Relaxed surfaces of LuNi4Si (Cmmm)

Miller indices refer to the conventional cell with roughly a = 5.0 Å, b = 8.0 Å, c = 3.9 Å. A slab's termination, or an adsorbate's site, needn't be the most stable one. Unless it was free, the lattice is the bulk crystal's, which may come from another functional.

A (110) slab with N added as an adsorbate (Lu4NNi16Si4), relaxed in RPBE with the first 12 atoms held:
25
Lattice="3.9755 4.8097 0 -3.9755 4.8097 0 0 0 22.3881" pbc="T T F"
Ni 0 4.651 6.536
Ni 0 9.461 6.536
Si -1.988 3.482 7.07
Si 1.988 3.482 7.07
Ni -1.988 5.805 7.208
Ni 1.988 5.805 7.208
Ni 0 2.354 7.569
Ni 0 7.164 7.569
Lu 0 0 9.207
Ni -1.988 2.405 9.207
Ni 1.988 2.405 9.207
Lu 0 4.81 9.207
Ni 0 2.42 10.702
Ni 0 7.278 10.746
Ni -1.937 3.727 11.393
Ni 1.937 3.727 11.393
Si -1.956 6.148 11.38
Si 1.956 6.148 11.38
Ni 0 0.217 11.92
Ni 0 5.072 12.195
Lu 0 2.557 13.485
Ni -2.111 5.176 13.5
Ni 2.111 5.176 13.5
Lu 0 7.605 13.52
N 0 0.239 14.007

A (110) slab with N added as an adsorbate (Lu4NNi16Si4), relaxed in RPBE with the first 12 atoms held:
25
Lattice="3.9755 4.8097 0 -3.9755 4.8097 0 0 0 22.3881" pbc="T T F"
Ni 0 4.651 6.536
Ni 0 9.461 6.536
Si -1.988 3.482 7.07
Si 1.988 3.482 7.07
Ni -1.988 5.805 7.208
Ni 1.988 5.805 7.208
Ni 0 2.354 7.569
Ni 0 7.164 7.569
Lu 0 0 9.207
Ni -1.988 2.405 9.207
Ni 1.988 2.405 9.207
Lu 0 4.81 9.207
Ni 0.006 2.441 10.747
Ni -0.006 7.251 10.747
Ni 1.988 3.761 11.34
Si -1.988 6.129 11.325
Ni -1.988 3.735 11.401
Si 1.988 6.17 11.374
Ni -0.002 0.205 12.035
Ni 0.002 5.014 12.035
Ni 1.988 5.255 13.429
Ni -1.988 5.262 13.471
Lu 0.08 2.673 13.577
Lu -0.08 7.483 13.577
N -1.988 6.846 14.363
